Relaxed crystal structures

CuIn5Al4F30 (P-1), relaxed in r2SCAN+rVV10:
{"group": "P-1", "cell": {"a": 4.944, "b": 5.348, "c": 18.282, "alpha": 92.22, "beta": 97.75, "gamma": 90}, "sites": [["In", "1a", 0, 0, 0], ["In", "2i", 0.6, 0.606, 0.2002], ["In", "2i", 0.1998, 0.202, 0.3999], ["Cu", "1e", 0.5, 0.5, 0], ["Al", "2i", 0.0994, 0.106, 0.1999], ["Al", "2i", 0.7, 0.702, 0.4001], ["F", "2i", 0.1727, 0.3256, 0.9679], ["F", "2i", 0.6679, 0.1992, 0.0304], ["F", "2i", 0.1889, 0.0602, 0.1077], ["F", "2i", 0.7897, 0.9284, 0.1728], ["F", "2i", 0.4093, 0.2831, 0.2274], ["F", "2i", 0.2749, 0.8214, 0.2267], ["F", "2i", 0.9231, 0.3905, 0.1733], ["F", "2i", 0.7895, 0.6557, 0.3081], ["F", "2i", 0.3923, 0.5586, 0.0938], ["F", "2i", 0.3899, 0.525, 0.3726], ["F", "2i", 0.0101, 0.8791, 0.4274], ["F", "2i", 0.875, 0.4168, 0.4267], ["F", "2i", 0.5249, 0.987, 0.3734], ["F", "2i", 0.3893, 0.2518, 0.5079], ["F", "2i", 0.0102, 0.1525, 0.292]]}

CuIn2Al2F15 (P-1), relaxed in r2SCAN+rVV10:
{"group": "P-1", "cell": {"a": 4.909, "b": 5.301, "c": 18.125, "alpha": 92.4, "beta": 97.87, "gamma": 90.01}, "sites": [["Cu", "1a", 0, 0, 0], ["In", "2i", 0.6058, 0.5959, 0.2004], ["In", "2i", 0.1998, 0.1974, 0.398], ["Cu", "1e", 0.5, 0.5, 0], ["Al", "2i", 0.0972, 0.095, 0.1946], ["Al", "2i", 0.7024, 0.6979, 0.4007], ["F", "2i", 0.1872, 0.2878, 0.9725], ["F", "2i", 0.7117, 0.2089, 0.0258], ["F", "2i", 0.1787, 0.041, 0.0997], ["F", "2i", 0.7819, 0.9233, 0.1701], ["F", "2i", 0.414, 0.2651, 0.2234], ["F", "2i", 0.2694, 0.8081, 0.2231], ["F", "2i", 0.9304, 0.3859, 0.1697], ["F", "2i", 0.7985, 0.6478, 0.3085], ["F", "2i", 0.3986, 0.5356, 0.0942], ["F", "2i", 0.3891, 0.5233, 0.3706], ["F", "2i", 0.0162, 0.873, 0.4285], ["F", "2i", 0.8733, 0.4091, 0.4275], ["F", "2i", 0.531, 0.9852, 0.3719], ["F", "2i", 0.3912, 0.2522, 0.5074], ["F", "2i", 0.0113, 0.1465, 0.2889]]}

MgNiIn4Al4F30 (P-1), relaxed in r2SCAN+rVV10:
{"group": "P-1", "cell": {"a": 4.907, "b": 8.731, "c": 11.677, "alpha": 92.4, "beta": 77.73, "gamma": 73.84}, "sites": [["Mg", "1a", 0, 0, 0], ["Ni", "1h", 0.5, 0.5, 0.5], ["Al", "2i", 0.3108, 0.2812, 0.0998], ["Al", "2i", 0.9129, 0.892, 0.2916], ["In", "2i", 0.6017, 0.5919, 0.1887], ["In", "2i", 0.2111, 0.1874, 0.3985], ["F", "2i", 0.0927, 0.2041, 0.0273], ["F", "2i", 0.5889, 0.1016, 0.0841], ["F", "2i", 0.0836, 0.9369, 0.1568], ["F", "2i", 0.677, 0.8064, 0.2297], ["F", "2i", 0.5097, 0.3772, 0.1839], ["F", "2i", 0.1738, 0.697, 0.2812], ["F", "2i", 0.038, 0.4829, 0.123], ["F", "2i", 0.694, 0.5376, 0.3629], ["F", "2i", 0.5069, 0.6531, 0.0321], ["F", "2i", 0.2764, 0.421, 0.4271], ["F", "2i", 0.1248, 0.9729, 0.3765], ["F", "2i", 0.7549, 0.3057, 0.4841], ["F", "2i", 0.6457, 0.0891, 0.3233], ["F", "2i", 0.2767, 0.1525, 0.5632], ["F", "2i", 0.1088, 0.2493, 0.2447]]}

MgNiIn4Al4F30 (P-1), no spin, relaxed in r2SCAN+rVV10:
{"group": "P-1", "cell": {"a": 4.916, "b": 5.306, "c": 18.125, "alpha": 92.44, "beta": 97.88, "gamma": 89.98}, "sites": [["Mg", "1a", 0, 0, 0], ["In", "2i", 0.6025, 0.5975, 0.1999], ["In", "2i", 0.1996, 0.1976, 0.3981], ["Ni", "1e", 0.5, 0.5, 0], ["Al", "2i", 0.096, 0.0953, 0.1944], ["Al", "2i", 0.7018, 0.6982, 0.4005], ["F", "2i", 0.2035, 0.3113, 0.9695], ["F", "2i", 0.6856, 0.2239, 0.027], ["F", "2i", 0.1698, 0.0425, 0.1023], ["F", "2i", 0.7765, 0.9247, 0.1711], ["F", "2i", 0.411, 0.2704, 0.2234], ["F", "2i", 0.2676, 0.8065, 0.2234], ["F", "2i", 0.9253, 0.3878, 0.1702], ["F", "2i", 0.7962, 0.648, 0.3082], ["F", "2i", 0.3917, 0.5373, 0.0895], ["F", "2i", 0.3889, 0.5234, 0.3708], ["F", "2i", 0.0151, 0.8736, 0.4282], ["F", "2i", 0.8733, 0.4098, 0.4273], ["F", "2i", 0.53, 0.9851, 0.3719], ["F", "2i", 0.3908, 0.2518, 0.5074], ["F", "2i", 0.0123, 0.1463, 0.2889]]}

CuIn2Al2F15 (P-1), relaxed in r2SCAN+rVV10:
{"group": "P-1", "cell": {"a": 8.715, "b": 8.495, "c": 7.232, "alpha": 113.15, "beta": 108.62, "gamma": 80.67}, "sites": [["Cu", "1a", 0, 0, 0], ["Cu", "1b", 0, 0, 0.5], ["Al", "2i", 0.3895, 0.8047, 0.1003], ["Al", "2i", 0.197, 0.389, 0.2925], ["In", "2i", 0.796, 0.6012, 0.1974], ["In", "2i", 0.6012, 0.2033, 0.4032], ["F", "2i", 0.2237, 0.9481, 0.0217], ["F", "2i", 0.0493, 0.2243, 0.199], ["F", "2i", 0.0199, 0.9231, 0.2219], ["F", "2i", 0.0393, 0.5348, 0.2165], ["F", "2i", 0.5512, 0.6579, 0.1749], ["F", "2i", 0.8331, 0.8514, 0.4076], ["F", "2i", 0.7526, 0.3563, 0.9792], ["F", "2i", 0.8334, 0.5293, 0.4512], ["F", "2i", 0.7687, 0.6904, 0.9603], ["F", "2i", 0.8487, 0.1677, 0.4398], ["F", "2i", 0.3564, 0.2479, 0.3758], ["F", "2i", 0.6534, 0.4508, 0.6163], ["F", "2i", 0.5354, 0.9622, 0.179], ["F", "2i", 0.6325, 0.1123, 0.6398], ["F", "2i", 0.586, 0.2816, 0.1598]]}

MgNiIn4Al4F30 (P-1), relaxed in r2SCAN+rVV10:
{"group": "P-1", "cell": {"a": 8.732, "b": 8.504, "c": 7.239, "alpha": 113.21, "beta": 108.67, "gamma": 80.59}, "sites": [["Mg", "1a", 0, 0, 0], ["Ni", "1b", 0, 0, 0.5], ["Al", "2i", 0.3908, 0.8078, 0.1011], ["Al", "2i", 0.1927, 0.3901, 0.2941], ["In", "2i", 0.7968, 0.599, 0.1947], ["In", "2i", 0.5981, 0.204, 0.4014], ["F", "2i", 0.2309, 0.9454, 0.0273], ["F", "2i", 0.0498, 0.233, 0.201], ["F", "2i", 0.0216, 0.9133, 0.2429], ["F", "2i", 0.0407, 0.5443, 0.2226], ["F", "2i", 0.5554, 0.6621, 0.1785], ["F", "2i", 0.8444, 0.8559, 0.4206], ["F", "2i", 0.7467, 0.3574, 0.9747], ["F", "2i", 0.8325, 0.5251, 0.4448], ["F", "2i", 0.7691, 0.6867, 0.9586], ["F", "2i", 0.8527, 0.1528, 0.4285], ["F", "2i", 0.3552, 0.2511, 0.3784], ["F", "2i", 0.6571, 0.4478, 0.6126], ["F", "2i", 0.5435, 0.9608, 0.1828], ["F", "2i", 0.6294, 0.1125, 0.6359], ["F", "2i", 0.5827, 0.2829, 0.1603]]}

CuIn2Al2F15 (R-3c), relaxed in r2SCAN+rVV10:
{"group": "R-3c", "cell": {"a": 4.886, "c": 67.668}, "sites": [["Cu", "6b", 0, 0, 0], ["Al", "12c", 0, 0, 0.0983], ["In", "12c", 0, 0, 0.2007], ["F", "36f", 0.309, -0.004, 0.0163], ["F", "36f", 0.3567, 0.0489, 0.2193], ["F", "18e", 0.6087, 0, 0.25]]}

CuIn2Al2F15 (P21/c), relaxed in r2SCAN+rVV10:
{"group": "P2_1/n", "cell": {"a": 4.964, "b": 5.297, "c": 36.289, "beta": 89.98}, "sites": [["Cu", "2a", 0, 0, 0], ["Cu", "2d", 0.5, 0.5, 0], ["In", "4e", 0.5077, 0.4384, 0.0994], ["In", "4e", 0.0004, -0.0638, 0.1986], ["Al", "4e", 0.0024, -0.0616, 0.0966], ["Al", "4e", 0.5016, 0.4363, 0.2001], ["F", "4e", 0.2972, 0.208, 0.9874], ["F", "4e", 0.7951, 0.2894, 0.0133], ["F", "4e", 0.1241, -0.0242, 0.0493], ["F", "4e", 0.7015, 0.1073, 0.0853], ["F", "4e", 0.3033, 0.7724, 0.1096], ["F", "4e", 0.1622, 0.2294, 0.1098], ["F", "4e", 0.8456, 0.6444, 0.0851], ["F", "4e", 0.6291, 0.4042, 0.1535], ["F", "4e", 0.3568, 0.4796, 0.0468], ["F", "4e", 0.2028, 0.2673, 0.187], ["F", "4e", 0.8012, 0.6068, 0.2121], ["F", "4e", 0.661, 0.1433, 0.2118], ["F", "4e", 0.3426, 0.7278, 0.1872], ["F", "4e", 0.1218, -0.0321, 0.2535], ["F", "4e", 0.8805, 0.9041, 0.1439]]}

InAlF6 (P21/c), no spin, relaxed in r2SCAN+rVV10:
{"group": "P2_1/n", "cell": {"a": 5.051, "b": 5.336, "c": 7.373, "beta": 89.83}, "sites": [["In", "2a", 0, 0, 0], ["Al", "2d", 0.5, 0.5, 0], ["F", "4e", 0.2073, 0.3249, 0.9421], ["F", "4e", 0.6667, 0.2125, 0.0571], ["F", "4e", 0.1167, 0.0274, 0.269]]}
